Relaxed surfaces of CsCuMo3O10 (Pnma)

Miller indices refer to the conventional cell with roughly a = 13.5 Å, b = 7.5 Å, c = 8.8 Å. A slab's termination, or an adsorbate's site, needn't be the most stable one. Unless it was free, the lattice is the bulk crystal's, which may come from another functional.

A (101) slab with CO added as an adsorbate (1 C, 4 Cs, 4 Cu, 12 Mo and 41 O atoms), relaxed in r2SCAN+U with the first 15 atoms held:
62
Lattice="7.505 0 0 0 15.8396 0 0 0 23.345" pbc="T T F"
O 5.625 3.889 7.037
Cs 5.625 0.946 7.124
O 4.035 12.612 7.187
O 7.218 12.615 7.191
O 5.621 6.549 7.544
Cs 5.627 9.698 8.02
O 1.864 10.133 8.157
Mo 5.621 5.027 8.314
O 0.399 15.046 8.299
O 3.352 15.042 8.298
Cu 1.87 8.204 8.482
Cu 1.873 0.472 8.623
Mo 0.001 13.369 8.675
Mo 3.751 13.365 8.672
O 1.875 12.959 8.942
O 0.466 1.937 8.919
O 3.275 1.932 8.923
O 3.843 4.857 9.072
O 7.402 4.86 9.072
O 0.271 7.616 9.224
O 3.468 7.616 9.226
O 5.626 13.536 9.172
Mo 1.873 10.934 9.731
O 5.623 3.262 9.79
O 0.073 11.615 9.904
O 3.674 11.609 9.898
O 5.622 0.235 9.99
Mo 0.038 3.124 10.119
Mo 3.703 3.122 10.12
O 5.622 6.221 10.298
O 1.872 3.539 10.514
Mo 3.786 6.659 10.686
Mo 7.46 6.657 10.684
O 1.872 9.639 10.843
O 3.818 14.097 10.948
O 7.432 14.102 10.946
O 1.87 6.443 10.955
Mo 5.625 14.769 11.086
O 4.027 2.191 11.593
O 7.226 2.187 11.59
O 0.089 4.895 11.725
O 3.65 4.898 11.727
O 1.875 12.173 11.665
O 4.139 7.796 11.913
O 7.104 7.793 11.91
O 5.626 12.754 11.897
Mo 0.009 12.374 12.156
Mo 3.736 12.372 12.159
Cu 5.628 1.658 12.356
Mo 1.869 4.761 12.489
O 4.163 10.732 12.645
O 7.093 10.734 12.643
O 5.622 15.559 12.66
Cs 1.877 0.191 12.807
Cu 5.628 9.548 13.118
O 1.871 3.255 13.292
O 0.308 13.196 13.601
O 3.442 13.192 13.606
O 1.867 5.935 13.737
Cs 1.873 8.858 13.69
C 5.632 8.297 14.407
O 5.624 7.465 15.18

A (101) slab with CO added as an adsorbate (1 C, 4 Cs, 4 Cu, 12 Mo and 41 O atoms), relaxed in r2SCAN+U with the first 15 atoms held:
62
Lattice="7.505 0 0 0 15.8396 0 0 0 23.345" pbc="T T F"
O 5.625 3.889 7.037
Cs 5.625 0.946 7.124
O 4.035 12.612 7.187
O 7.218 12.615 7.191
O 5.621 6.549 7.544
Cs 5.627 9.698 8.02
O 1.864 10.133 8.157
Mo 5.621 5.027 8.314
O 0.399 15.046 8.299
O 3.352 15.042 8.298
Cu 1.87 8.204 8.482
Cu 1.873 0.472 8.623
Mo 0.001 13.369 8.675
Mo 3.751 13.365 8.672
O 1.875 12.959 8.942
O 0.464 1.928 8.924
O 3.275 1.923 8.928
O 3.845 4.854 9.094
O 7.398 4.858 9.097
O 0.286 7.582 9.229
O 3.452 7.582 9.231
O 5.627 13.523 9.165
O 5.622 3.277 9.744
Mo 1.873 10.932 9.733
O 0.07 11.603 9.877
O 3.677 11.597 9.87
O 5.623 0.214 9.953
Mo 0.027 3.097 10.135
Mo 3.712 3.096 10.137
O 5.621 6.231 10.312
O 1.87 3.509 10.535
Mo 3.79 6.659 10.701
Mo 7.455 6.66 10.699
O 1.872 9.621 10.827
O 1.868 6.507 11.042
O 3.827 14.089 10.958
O 7.426 14.096 10.956
Mo 5.626 14.795 11.094
O 4.111 2.147 11.554
O 7.135 2.145 11.55
O 0.092 4.9 11.745
O 3.646 4.9 11.744
O 1.876 12.151 11.651
O 4.213 7.86 11.887
O 7.026 7.863 11.883
O 5.628 12.753 11.914
Cu 5.627 9.344 12.186
Mo 3.755 12.318 12.151
Mo 7.498 12.318 12.151
Mo 1.869 4.753 12.515
O 4.162 10.635 12.501
O 7.098 10.636 12.507
O 5.623 15.653 12.617
Cs 1.871 0.11 12.801
Cu 5.623 1.878 12.797
O 1.87 3.233 13.294
O 3.454 13.045 13.647
O 0.298 13.051 13.643
Cs 1.873 8.87 13.691
O 1.869 5.9 13.783
C 5.634 2.634 14.412
O 5.648 3.162 15.417

A (101) slab with H2O added as an adsorbate (4 Cs, 4 Cu, 2 H, 12 Mo and 41 O atoms), relaxed in r2SCAN+U with the first 15 atoms held:
63
Lattice="7.505 0 0 0 15.8396 0 0 0 23.345" pbc="T T F"
O 5.625 3.889 7.037
Cs 5.625 0.946 7.124
O 4.035 12.612 7.187
O 7.218 12.615 7.191
O 5.621 6.549 7.544
Cs 5.627 9.698 8.02
O 1.864 10.133 8.157
Mo 5.621 5.027 8.314
O 0.399 15.046 8.299
O 3.352 15.042 8.298
Cu 1.87 8.204 8.482
Cu 1.873 0.472 8.623
Mo 0.001 13.369 8.675
Mo 3.751 13.365 8.672
O 1.875 12.959 8.942
O 0.485 1.945 8.845
O 3.28 1.909 9.002
O 3.855 4.866 9.118
O 7.399 4.889 9.089
O 0.276 7.61 9.224
O 3.454 7.592 9.226
O 5.627 13.526 9.164
Mo 1.872 10.93 9.732
O 5.64 3.269 9.77
O 0.071 11.598 9.878
O 3.676 11.588 9.868
O 5.621 0.224 9.981
Mo 0.067 3.098 10.075
Mo 3.739 3.109 10.17
O 5.618 6.246 10.315
O 1.875 3.552 10.539
Mo 3.783 6.666 10.693
Mo 7.441 6.685 10.691
O 1.871 9.612 10.822
O 1.861 6.509 11.028
O 3.82 14.067 10.95
O 7.43 14.082 10.955
Mo 5.623 14.775 11.096
O 7.256 2.142 11.51
O 4.112 2.202 11.646
O 1.876 12.139 11.654
O 3.628 4.922 11.782
O 0.077 4.951 11.763
O 4.204 7.862 11.885
O 7.021 7.886 11.881
O 5.629 12.729 11.906
Mo 3.757 12.308 12.147
Cu 5.623 9.345 12.184
Mo 7.499 12.312 12.15
Mo 1.843 4.792 12.504
O 4.161 10.622 12.5
O 7.102 10.63 12.514
Cu 5.658 1.846 12.597
O 5.605 15.588 12.637
Cs 1.88 0.056 12.756
O 1.719 3.272 13.325
O 0.296 13.049 13.642
O 3.459 13.035 13.643
Cs 1.875 8.914 13.674
O 1.856 5.943 13.769
H 0.173 2.672 13.921
O 6.863 2.215 14.237
H 6.528 2.738 14.969

A (101) slab with H2O added as an adsorbate (4 Cs, 4 Cu, 2 H, 12 Mo and 41 O atoms), relaxed in r2SCAN+U with the first 15 atoms held:
63
Lattice="7.505 0 0 0 15.8396 0 0 0 23.345" pbc="T T F"
O 5.625 3.889 7.037
Cs 5.625 0.946 7.124
O 4.035 12.612 7.187
O 7.218 12.615 7.191
O 5.621 6.549 7.544
Cs 5.627 9.698 8.02
O 1.864 10.133 8.157
Mo 5.621 5.027 8.314
O 0.399 15.046 8.299
O 3.352 15.042 8.298
Cu 1.87 8.204 8.482
Cu 1.873 0.472 8.623
Mo 0.001 13.369 8.675
Mo 3.751 13.365 8.672
O 1.875 12.959 8.942
O 0.475 1.932 8.86
O 3.265 1.925 8.866
O 3.855 4.885 9.109
O 7.388 4.888 9.111
O 0.284 7.6 9.23
O 3.455 7.6 9.23
O 5.626 13.522 9.172
Mo 1.873 10.931 9.734
O 5.622 3.256 9.777
O 5.623 0.21 9.949
O 0.071 11.601 9.877
O 3.676 11.595 9.87
Mo 0.046 3.079 10.091
Mo 3.693 3.078 10.093
O 5.622 6.245 10.322
O 1.87 3.582 10.488
Mo 3.791 6.667 10.69
Mo 7.454 6.667 10.69
O 1.873 9.617 10.826
O 1.869 6.476 11.023
O 3.825 14.085 10.964
O 7.426 14.089 10.962
Mo 5.625 14.789 11.094
O 3.969 2.13 11.535
O 7.276 2.128 11.531
O 1.875 12.148 11.652
O 0.069 4.918 11.799
O 3.67 4.918 11.799
O 4.209 7.865 11.884
O 7.034 7.864 11.884
O 5.626 12.756 11.931
Cu 5.625 9.343 12.182
Mo 3.753 12.318 12.156
Mo 7.498 12.318 12.154
Mo 1.87 4.771 12.52
O 4.16 10.633 12.5
O 7.095 10.634 12.501
Cu 5.625 1.77 12.6
O 5.621 15.68 12.614
Cs 1.876 0.105 12.855
H 4.86 4.116 12.988
H 6.386 4.118 12.985
O 1.87 3.248 13.288
O 5.624 3.657 13.391
Cs 1.872 8.892 13.7
O 0.303 13.041 13.65
O 3.447 13.036 13.655
O 1.871 5.912 13.794

A (101) slab (4 Cs, 4 Cu, 12 Mo and 40 O atoms), relaxed in r2SCAN+U with the first 15 atoms held:
60
Lattice="7.505 0 0 0 15.8396 0 0 0 23.345" pbc="T T F"
O 5.625 3.889 7.037
Cs 5.625 0.946 7.124
O 4.035 12.612 7.187
O 7.218 12.615 7.191
O 5.621 6.549 7.544
Cs 5.627 9.698 8.02
O 1.864 10.133 8.157
Mo 5.621 5.027 8.314
O 0.399 15.046 8.299
O 3.352 15.042 8.298
Cu 1.87 8.204 8.482
Cu 1.873 0.472 8.623
Mo 0.001 13.369 8.675
Mo 3.751 13.365 8.672
O 1.875 12.959 8.942
O 0.466 1.937 8.937
O 3.271 1.933 8.939
O 3.845 4.874 9.084
O 7.397 4.877 9.087
O 0.277 7.604 9.222
O 3.461 7.604 9.225
O 5.627 13.53 9.169
Mo 1.873 10.927 9.733
O 5.621 3.273 9.786
O 0.07 11.597 9.879
O 3.676 11.591 9.873
O 5.623 0.209 10.003
Mo 0.04 3.134 10.124
Mo 3.699 3.133 10.124
O 5.621 6.253 10.309
O 1.87 3.572 10.517
Mo 3.794 6.69 10.703
Mo 7.452 6.69 10.701
O 1.872 9.614 10.826
O 1.868 6.549 11.039
O 3.824 14.066 10.955
O 7.43 14.072 10.953
Mo 5.627 14.737 11.097
O 4.03 2.22 11.602
O 7.215 2.219 11.602
O 0.093 4.949 11.742
O 3.645 4.95 11.742
O 1.875 12.133 11.661
O 4.217 7.889 11.89
O 7.024 7.891 11.886
O 5.628 12.705 11.89
Cu 5.626 9.352 12.205
Mo 3.752 12.297 12.156
Mo 7.501 12.296 12.156
Cu 5.622 1.623 12.345
Mo 1.869 4.798 12.514
O 4.153 10.619 12.529
O 7.106 10.619 12.534
O 5.625 15.533 12.671
Cs 1.87 0.127 12.811
O 1.869 3.275 13.283
O 3.467 13.047 13.643
O 0.284 13.053 13.64
Cs 1.874 8.878 13.706
O 1.869 5.935 13.791
